Relaxed point defects in ZnSiO3 (R-3)

Each is one defect in a periodic cell, named by the atoms that it adds and removes. Nearby atoms may have rearranged, and its site needn't be the most stable one. Unless it was free, the lattice is the bulk crystal's, which may come from another functional.

One Zn vacancy (O48Si16Zn15), loosely relaxed in r2SCAN:
79
Lattice="-4.7479 -8.2235 0 -9.4957 0 0 -4.7479 -2.7412 -9.1828" pbc="T T T"
Si -14.222 -8.226 -9.156
Si -9.391 -8.274 -9.103
Si -11.853 -4.134 -9.101
Si -7.05 -4.241 -8.934
O -15.687 -8.439 -8.27
O -13.568 -6.868 -8.312
O -13.324 -4.407 -8.261
O -13.229 -9.388 -8.239
O -8.473 -9.434 -8.242
O -10.947 -8.51 -8.199
O -8.868 -6.856 -8.23
O -6.146 -5.52 -8.25
O -10.918 -5.379 -8.216
O -11.224 -2.736 -8.225
O -8.625 -4.369 -8.139
O -6.417 -3.156 -7.489
Zn -11.868 -6.896 -7.356
Zn -9.452 -2.669 -7.389
Zn -7.096 -6.973 -7.326
Zn -14.188 -5.307 -6.59
Zn -16.868 -9.677 -6.535
Zn -9.578 -5.408 -6.462
Zn -11.717 -9.587 -6.417
O -5.971 -3.83 -6.196
O -14.965 -9.57 -5.593
O -12.74 -8.02 -5.615
O -7.991 -7.976 -5.569
O -10.455 -6.95 -5.587
O -15.175 -6.924 -5.63
O -12.523 -5.487 -5.567
O -7.816 -5.494 -5.609
O -10.44 -3.876 -5.566
O -8.185 -2.807 -5.647
O -10.008 -9.522 -5.487
O -12.867 -2.904 -5.517
Si -7.262 -4.048 -4.824
Si -14.294 -8.178 -4.737
Si -9.5 -8.106 -4.653
Si -11.926 -4.093 -4.662
Si -11.916 -6.831 -4.514
Si -7.131 -6.787 -4.548
Si -9.59 -2.673 -4.543
Si -4.641 -2.535 -4.428
O -6.231 -2.918 -3.865
O -6.508 -5.33 -3.749
O -8.587 -3.878 -3.658
O -10.958 -8.009 -3.604
O -6.222 -7.974 -3.61
O -13.41 -7.042 -3.625
O -8.629 -6.967 -3.586
O -11.345 -5.416 -3.605
O -3.889 -3.894 -3.585
O -11.043 -2.919 -3.571
O -8.967 -1.291 -3.635
O -4.111 -1.216 -3.471
Zn -4.747 -5.473 -2.795
Zn -9.543 -5.406 -2.83
Zn -7.141 -1.342 -2.825
Zn -2.257 -1.326 -2.706
Zn -7.054 -4.082 -1.949
Zn -14.183 -8.232 -1.796
Zn -11.863 -4.089 -1.793
Zn -9.387 -8.267 -1.749
O -12.747 -5.666 -1.064
O -8.006 -5.619 -1.11
O -10.024 -4.164 -1.085
O -7.924 -2.543 -1.117
O -12.388 -8.281 -1.028
O -10.279 -6.692 -1.033
O -5.574 -6.65 -1.022
O -5.302 -4.175 -1.012
O -3.199 -2.507 -0.976
O -5.62 -1.561 -0.994
O -10.387 -1.526 -0.933
O -7.505 -8.245 -0.627
Si -7.099 -6.663 -0.19
Si -11.825 -6.878 -0.116
Si -9.406 -2.771 -0.147
Si -4.72 -2.776 -0.091

One Zn vacancy (O48Si16Zn15, charge +2, atomic moments summing to 1.7 μB), loosely relaxed in r2SCAN:
79
Lattice="-4.7479 -8.2235 0 -9.4957 0 0 -4.7479 -2.7412 -9.1828" pbc="T T T"
Si -9.625 -8.16 -9.177
Si -14.239 -8.257 -9.079
Si -7.119 -4.091 -9.08
O -13.344 -9.447 -8.209
O -15.797 -8.508 -8.2
O -11.044 -8.387 -8.223
O -8.916 -6.884 -8.198
O -13.736 -6.821 -8.174
O -10.912 -5.299 -8.198
O -8.613 -4.328 -8.177
O -11.301 -2.747 -8.217
O -6.625 -2.663 -8.165
O -6.115 -5.274 -8.125
O -8.762 -9.654 -8.003
O -4.529 -2.596 -7.908
Zn -7.118 -6.892 -7.323
Zn -11.913 -6.84 -7.341
Zn -9.47 -2.751 -7.284
Zn -11.773 -9.69 -6.432
Zn -9.495 -5.495 -6.387
Zn -16.613 -9.661 -6.285
Zn -14.317 -5.449 -6.313
O -14.808 -9.665 -5.567
O -12.714 -8.076 -5.58
O -7.986 -8.047 -5.611
O -15.179 -7.049 -5.594
O -10.43 -7.024 -5.598
O -12.472 -5.532 -5.616
O -7.707 -5.544 -5.577
O -10.348 -3.932 -5.56
O -10.092 -9.629 -5.508
O -5.633 -3.931 -5.504
O -12.776 -2.941 -5.532
O -8.053 -2.925 -5.528
Si -14.235 -8.247 -4.697
Si -9.497 -8.241 -4.701
Si -11.869 -4.126 -4.674
Si -7.12 -4.141 -4.658
Si -11.871 -6.873 -4.53
Si -7.122 -6.885 -4.502
Si -9.494 -2.769 -4.465
Si -4.741 -2.754 -4.538
O -6.187 -8.09 -3.609
O -10.917 -8.022 -3.587
O -13.377 -7.077 -3.61
O -8.628 -7.083 -3.62
O -11.309 -5.468 -3.609
O -6.576 -5.49 -3.586
O -3.815 -3.985 -3.565
O -10.99 -2.975 -3.569
O -8.925 -1.352 -3.559
O -4.145 -1.351 -3.587
O -8.558 -3.959 -3.532
O -6.264 -2.98 -3.53
Zn -7.087 -1.344 -2.997
Zn -4.795 -5.519 -2.881
Zn -9.501 -5.521 -2.824
Zn -2.358 -1.405 -2.795
Zn -9.418 -8.257 -1.93
Zn -14.231 -8.244 -1.851
Zn -11.977 -4.188 -1.881
Zn -7.153 -4.051 -1.847
O -5.6 -1.574 -1.058
O -12.403 -8.275 -1.011
O -7.694 -8.266 -0.994
O -10.297 -6.682 -1.038
O -5.623 -6.669 -0.984
O -8.056 -5.597 -0.988
O -10.158 -4.211 -1.011
O -5.337 -4.12 -1.022
O -3.183 -2.588 -0.94
O -10.42 -1.533 -0.942
O -12.836 -5.755 -0.825
O -8.1 -2.419 -0.591
Si -11.726 -6.906 -0.185
Si -7.157 -6.837 -0.106
Si -9.664 -2.879 -0.141
Si -4.686 -2.762 -0.068
Si -6.905 -1.346 -0.04

One Zn vacancy (O48Si16Zn15, charge +4), loosely relaxed in r2SCAN:
79
Lattice="-4.7479 -8.2235 0 -9.4957 0 0 -4.7479 -2.7412 -9.1828" pbc="T T T"
Si -7.115 -4.204 -9.171
Si -14.237 -8.266 -9.056
Si -9.591 -8.157 -9.144
O -11.079 -8.302 -8.256
O -13.259 -9.461 -8.19
O -15.787 -8.535 -8.18
O -8.887 -6.867 -8.194
O -13.737 -6.83 -8.172
O -10.869 -5.273 -8.196
O -6.096 -5.255 -8.153
O -8.541 -4.308 -8.191
O -11.354 -2.741 -8.211
O -6.252 -2.558 -8.056
O -8.985 -9.663 -7.982
O -4.866 -2.635 -7.944
Zn -7.093 -6.891 -7.315
Zn -11.907 -6.763 -7.334
Zn -9.493 -2.767 -7.307
Zn -16.65 -9.643 -6.358
Zn -11.832 -9.596 -6.387
Zn -9.486 -5.49 -6.394
Zn -14.333 -5.439 -6.312
O -14.837 -9.642 -5.582
O -12.734 -8.041 -5.577
O -8.001 -8.03 -5.601
O -15.193 -7.032 -5.592
O -10.448 -6.999 -5.602
O -12.485 -5.511 -5.631
O -7.71 -5.525 -5.578
O -10.345 -3.913 -5.594
O -12.79 -2.911 -5.551
O -8.043 -2.896 -5.56
O -10.126 -9.602 -5.485
O -5.635 -3.91 -5.506
Si -14.264 -8.234 -4.695
Si -9.51 -8.2 -4.703
Si -11.866 -4.109 -4.7
Si -7.131 -4.118 -4.657
Si -7.141 -6.861 -4.503
Si -11.88 -6.848 -4.514
Si -9.504 -2.748 -4.495
Si -4.755 -2.739 -4.527
O -6.21 -8.067 -3.597
O -10.928 -8.008 -3.598
O -13.398 -7.052 -3.608
O -8.64 -7.068 -3.598
O -6.582 -5.466 -3.589
O -11.314 -5.448 -3.618
O -3.822 -3.978 -3.585
O -8.568 -3.934 -3.567
O -10.996 -2.98 -3.596
O -8.939 -1.334 -3.585
O -4.143 -1.342 -3.586
O -6.275 -2.953 -3.53
Zn -7.105 -1.313 -2.971
Zn -4.808 -5.493 -2.86
Zn -2.334 -1.419 -2.858
Zn -9.503 -5.485 -2.827
Zn -9.348 -8.26 -1.921
Zn -14.213 -8.231 -1.862
Zn -11.965 -4.221 -1.91
Zn -7.129 -4.008 -1.855
O -12.38 -8.285 -1.045
O -10.253 -6.711 -1.014
O -5.613 -6.642 -0.987
O -8.074 -5.566 -1.017
O -10.164 -4.227 -1.009
O -5.308 -4.125 -1.022
O -3.187 -2.598 -0.999
O -10.41 -1.555 -0.982
O -5.569 -1.553 -1.048
O -7.603 -8.239 -0.843
O -12.817 -5.773 -0.793
O -8.077 -2.427 -0.586
Si -11.702 -6.924 -0.209
Si -7.145 -6.707 -0.163
Si -9.637 -2.897 -0.159
Si -4.675 -2.764 -0.077
Si -6.892 -1.344 -0.046

One Zn vacancy (O48Si16Zn15, charge +1, atomic moments summing to 0.9 μB), loosely relaxed in r2SCAN:
79
Lattice="-4.7479 -8.2235 0 -9.4957 0 0 -4.7479 -2.7412 -9.1828" pbc="T T T"
Si -9.583 -8.199 -9.15
Si -14.266 -8.256 -9.094
Si -7.135 -4.065 -9.076
O -8.592 -9.553 -8.182
O -13.359 -9.432 -8.223
O -15.808 -8.463 -8.207
O -11.032 -8.407 -8.217
O -8.91 -6.872 -8.191
O -13.742 -6.809 -8.187
O -10.938 -5.298 -8.19
O -8.635 -4.322 -8.168
O -11.282 -2.741 -8.225
O -6.622 -2.666 -8.207
O -6.117 -5.256 -8.131
O -4.431 -2.586 -7.866
Zn -11.921 -6.864 -7.363
Zn -7.115 -6.868 -7.32
Zn -9.47 -2.725 -7.297
Zn -11.702 -9.737 -6.486
Zn -9.495 -5.48 -6.388
Zn -16.656 -9.646 -6.339
Zn -14.316 -5.413 -6.323
O -14.828 -9.648 -5.573
O -12.704 -8.077 -5.599
O -7.979 -8.027 -5.592
O -15.172 -7.021 -5.598
O -10.421 -7.013 -5.6
O -12.472 -5.516 -5.631
O -7.703 -5.52 -5.57
O -10.348 -3.917 -5.561
O -10.08 -9.607 -5.489
O -5.638 -3.907 -5.499
O -12.768 -2.922 -5.517
O -8.051 -2.905 -5.529
Si -14.23 -8.233 -4.708
Si -9.488 -8.222 -4.685
Si -11.869 -4.115 -4.675
Si -7.121 -4.118 -4.647
Si -11.869 -6.865 -4.548
Si -7.117 -6.863 -4.499
Si -9.498 -2.752 -4.475
Si -4.736 -2.736 -4.532
O -6.178 -8.064 -3.612
O -10.917 -8.007 -3.589
O -13.37 -7.065 -3.636
O -8.625 -7.056 -3.614
O -11.303 -5.457 -3.635
O -6.561 -5.467 -3.581
O -3.822 -3.975 -3.57
O -10.992 -2.959 -3.566
O -8.928 -1.338 -3.568
O -4.144 -1.334 -3.569
O -8.562 -3.944 -3.533
O -6.266 -2.956 -3.524
Zn -7.095 -1.321 -2.978
Zn -9.517 -5.508 -2.809
Zn -4.774 -5.524 -2.839
Zn -2.355 -1.371 -2.795
Zn -9.46 -8.233 -1.897
Zn -11.974 -4.136 -1.887
Zn -14.239 -8.249 -1.81
Zn -7.144 -4.056 -1.834
O -5.61 -1.579 -1.053
O -12.4 -8.273 -1.035
O -7.715 -8.259 -1.025
O -10.349 -6.67 -1.022
O -5.626 -6.658 -1.006
O -8.065 -5.598 -0.989
O -10.157 -4.199 -1.025
O -5.355 -4.126 -0.988
O -10.442 -1.545 -0.965
O -12.832 -5.679 -0.937
O -3.2 -2.571 -0.927
O -8.108 -2.406 -0.604
Si -11.827 -6.875 -0.151
Si -7.155 -6.85 -0.105
Si -9.67 -2.867 -0.149
Si -4.704 -2.768 -0.063
Si -6.915 -1.326 -0.034

One Zn vacancy (O48Si16Zn15, charge +3, atomic moments summing to 0.9 μB), loosely relaxed in r2SCAN:
79
Lattice="-4.7479 -8.2235 0 -9.4957 0 0 -4.7479 -2.7412 -9.1828" pbc="T T T"
Si -9.597 -8.154 -9.16
Si -7.103 -4.197 -9.17
Si -14.24 -8.266 -9.061
O -11.072 -8.308 -8.262
O -13.258 -9.457 -8.192
O -15.783 -8.53 -8.181
O -8.891 -6.867 -8.198
O -13.736 -6.831 -8.177
O -10.873 -5.273 -8.199
O -6.104 -5.269 -8.154
O -8.537 -4.306 -8.193
O -11.343 -2.744 -8.208
O -6.249 -2.586 -8.062
O -8.968 -9.671 -7.999
O -4.855 -2.644 -7.949
Zn -7.099 -6.895 -7.309
Zn -11.91 -6.775 -7.335
Zn -9.479 -2.764 -7.298
Zn -11.837 -9.579 -6.356
Zn -9.494 -5.493 -6.381
Zn -16.649 -9.651 -6.326
Zn -14.319 -5.437 -6.285
O -14.83 -9.641 -5.578
O -12.745 -8.025 -5.575
O -8.001 -8.034 -5.596
O -15.199 -7.029 -5.589
O -10.443 -7.006 -5.596
O -12.474 -5.512 -5.624
O -7.717 -5.528 -5.577
O -10.351 -3.911 -5.592
O -8.052 -2.898 -5.565
O -10.117 -9.606 -5.502
O -5.646 -3.916 -5.51
O -12.795 -2.922 -5.545
Si -14.258 -8.228 -4.695
Si -9.515 -8.216 -4.695
Si -11.874 -4.104 -4.697
Si -7.134 -4.121 -4.668
Si -7.142 -6.863 -4.497
Si -11.88 -6.847 -4.516
Si -9.5 -2.748 -4.493
Si -4.755 -2.743 -4.543
O -6.2 -8.065 -3.596
O -10.931 -7.999 -3.587
O -13.394 -7.051 -3.604
O -8.637 -7.073 -3.591
O -6.592 -5.466 -3.584
O -11.315 -5.443 -3.61
O -3.819 -3.965 -3.579
O -8.565 -3.932 -3.562
O -10.987 -2.976 -3.592
O -8.932 -1.333 -3.58
O -4.161 -1.332 -3.583
O -6.277 -2.958 -3.535
Zn -7.096 -1.315 -2.994
Zn -4.809 -5.486 -2.894
Zn -2.349 -1.418 -2.893
Zn -9.504 -5.486 -2.839
Zn -9.346 -8.254 -1.92
Zn -14.223 -8.225 -1.872
Zn -11.971 -4.219 -1.912
Zn -7.126 -4.021 -1.874
O -12.39 -8.283 -1.031
O -10.262 -6.711 -1.01
O -5.619 -6.635 -1.001
O -8.074 -5.569 -1.017
O -10.164 -4.227 -1.011
O -5.309 -4.114 -1.026
O -3.184 -2.593 -0.993
O -10.397 -1.551 -0.975
O -5.564 -1.549 -1.048
O -7.605 -8.236 -0.842
O -12.817 -5.769 -0.792
O -8.075 -2.431 -0.588
Si -11.711 -6.922 -0.195
Si -7.14 -6.707 -0.16
Si -9.638 -2.899 -0.157
Si -4.675 -2.759 -0.073
Si -6.891 -1.343 -0.049

One Zn vacancy (O114Si38Zn37, charge -2), relaxed in r2SCAN:
189
Lattice="7.1218 9.5941 4.5914 11.8697 -1.3706 -4.5914 -4.7479 10.9647 -4.5914" pbc="T T T"
O 7.988 8.002 -8.233
O 5.31 9.64 -8.234
O 8.067 11.14 -8.234
Zn 7.131 7.056 -6.489
Zn 4.919 10.855 -6.489
Zn 9.315 10.871 -6.488
O 8.643 4.309 -5.602
O 10.949 5.327 -5.574
O 6.209 5.369 -5.606
O 4.152 6.826 -5.573
O 8.907 6.808 -5.583
O 1.513 8.414 -5.574
O 11.004 8.406 -5.573
O 3.816 9.442 -5.584
O 1.784 10.919 -5.601
O 11.236 10.916 -5.605
O 3.92 12.497 -5.606
O 8.642 12.533 -5.584
O 6.21 13.55 -5.573
O 10.938 13.554 -5.601
O 8.903 15.042 -5.574
O 6.223 8.431 -5.526
O 8.579 9.398 -5.526
O 6.563 10.954 -5.526
Si 7.117 4.136 -4.722
Si 11.877 4.13 -4.67
Si 0.012 8.208 -4.67
Si 4.749 8.235 -4.667
Si 9.485 8.219 -4.666
Si 2.398 12.328 -4.722
Si 7.131 12.329 -4.667
Si 11.851 12.319 -4.722
Si 9.477 16.445 -4.671
Si 11.866 1.409 -4.495
Si 4.75 5.496 -4.522
Si 9.493 5.483 -4.508
Si -2.339 9.578 -4.495
Si 2.376 9.596 -4.508
Si 7.122 9.594 -4.539
Si 11.857 9.589 -4.521
Si 4.759 13.698 -4.522
Si 9.496 13.703 -4.508
Si 11.838 17.796 -4.495
O 8.03 0.176 -3.647
O 10.347 1.184 -3.594
O 7.698 2.789 -3.639
O 12.466 2.794 -3.588
O 5.675 4.279 -3.636
O 10.422 4.277 -3.595
O 3.231 5.273 -3.61
O 7.98 5.28 -3.617
O 12.742 5.3 -3.589
O 0.594 6.874 -3.589
O 5.301 6.882 -3.586
O 10.08 6.88 -3.602
O -1.439 8.366 -3.588
O 3.293 8.389 -3.602
O 8.047 8.373 -3.579
O 12.809 8.385 -3.61
O 0.867 9.394 -3.595
O 5.601 9.403 -3.579
O 10.381 9.373 -3.586
O -1.774 11.006 -3.594
O 2.957 11.008 -3.617
O 7.717 11.006 -3.579
O 12.448 10.998 -3.636
O 0.94 12.498 -3.638
O 5.683 12.527 -3.586
O 10.429 12.494 -3.617
O -1.488 13.517 -3.646
O 3.243 13.504 -3.636
O 7.993 13.512 -3.602
O 12.727 13.495 -3.638
O 5.326 15.124 -3.61
O 10.076 15.111 -3.595
O 14.824 15.089 -3.647
O 8.03 16.608 -3.589
O 12.792 16.592 -3.594
O 10.339 17.622 -3.588
Zn 4.747 2.748 -2.795
Zn 9.476 2.728 -2.763
Zn 14.263 2.711 -2.76
Zn 2.389 6.848 -2.76
Zn -2.409 6.851 -2.76
Zn 7.097 6.86 -2.793
Zn 11.866 6.869 -2.759
Zn 9.502 10.94 -2.793
Zn -0.002 10.988 -2.763
Zn 4.766 10.982 -2.793
Zn 14.238 10.96 -2.796
Zn 2.381 15.074 -2.795
Zn 7.11 15.065 -2.759
Zn 11.891 15.066 -2.764
Zn 9.512 19.22 -2.76
Zn 4.733 -0.031 -1.854
Zn 2.353 4.124 -1.854
Zn 7.135 4.123 -1.855
Zn 14.244 8.199 -1.854
Zn 2.377 12.318 -1.854
Zn 11.853 12.342 -1.854
Zn 16.652 12.338 -1.854
Zn -0.019 16.476 -1.854
Zn 4.769 16.46 -1.854
Zn 11.863 4.114 -1.818
Zn 0.005 8.228 -1.818
Zn 4.743 8.249 -1.823
Zn 9.477 8.207 -1.823
Zn 7.146 12.328 -1.823
Zn 9.498 16.441 -1.818
O 3.905 1.566 -1.027
O 1.452 2.597 -1.022
O 6.214 2.581 -1.025
O -0.581 4.099 -0.968
O 4.167 4.078 -1.019
O 8.919 4.064 -1.005
O 1.516 5.693 -0.976
O 6.251 5.676 -1.014
O 11.002 5.684 -0.979
O 15.732 5.671 -0.968
O 3.815 6.694 -0.998
O 8.561 6.661 -1.029
O 13.303 6.69 -0.976
O 1.795 8.189 -0.979
O 6.527 8.182 -1.036
O 11.287 8.181 -0.998
O 16.017 8.183 -1.022
O 3.862 9.815 -1.03
O 8.642 9.786 -1.037
O 13.377 9.794 -1.019
O 1.434 10.802 -1.005
O 6.196 10.815 -1.037
O 10.951 10.799 -1.014
O 15.682 10.822 -1.027
O 4.163 12.308 -1.014
O 8.943 12.307 -1.029
O 13.65 12.314 -1.025
O 1.502 13.887 -1.025
O 6.263 13.908 -0.998
O 11.012 13.916 -1.005
O 3.822 14.911 -1.019
O 8.568 14.91 -0.979
O 1.778 16.394 -1.027
O 6.546 16.399 -0.976
O 3.897 18.003 -1.022
O 6.214 19.012 -0.968
Si 2.405 1.393 -0.121
Si 4.748 5.485 -0.107
Si 9.485 5.491 -0.094
Si 2.386 9.599 -0.094
Si 7.122 9.594 -0.075
Si 11.868 9.593 -0.107
Si 16.583 9.61 -0.121
Si 4.75 13.705 -0.107
Si 9.493 13.693 -0.094
Si 2.377 17.779 -0.121
Si 4.767 2.744 0.056
Si 2.393 6.869 0.107
Si 7.113 6.859 0.051
Si 11.846 6.861 0.107
Si 4.758 10.969 0.051
Si 9.495 10.954 0.051
Si 14.232 10.98 0.056
Si 2.367 15.059 0.056
Si 7.127 15.052 0.107
O 7.681 8.234 0.91
O 5.664 9.79 0.91
O 8.02 10.758 0.91
O 5.341 4.146 0.959
O 3.305 5.634 0.987
O 8.034 5.637 0.957
O 5.602 6.655 0.968
O 10.324 6.692 0.991
O 3.007 8.272 0.99
O 12.46 8.269 0.987
O 10.427 9.747 0.968
O 3.239 10.782 0.957
O 12.731 10.775 0.959
O 5.337 12.38 0.968
O 10.092 12.363 0.958
O 8.034 13.819 0.99
O 3.294 13.861 0.959
O 5.6 14.879 0.987
Zn 4.929 8.317 1.874
Zn 9.325 8.333 1.875
Zn 7.112 12.132 1.875
O 6.175 8.045 3.615
O 8.937 9.549 3.615
O 6.253 11.189 3.614
Zn 7.122 9.594 4.568
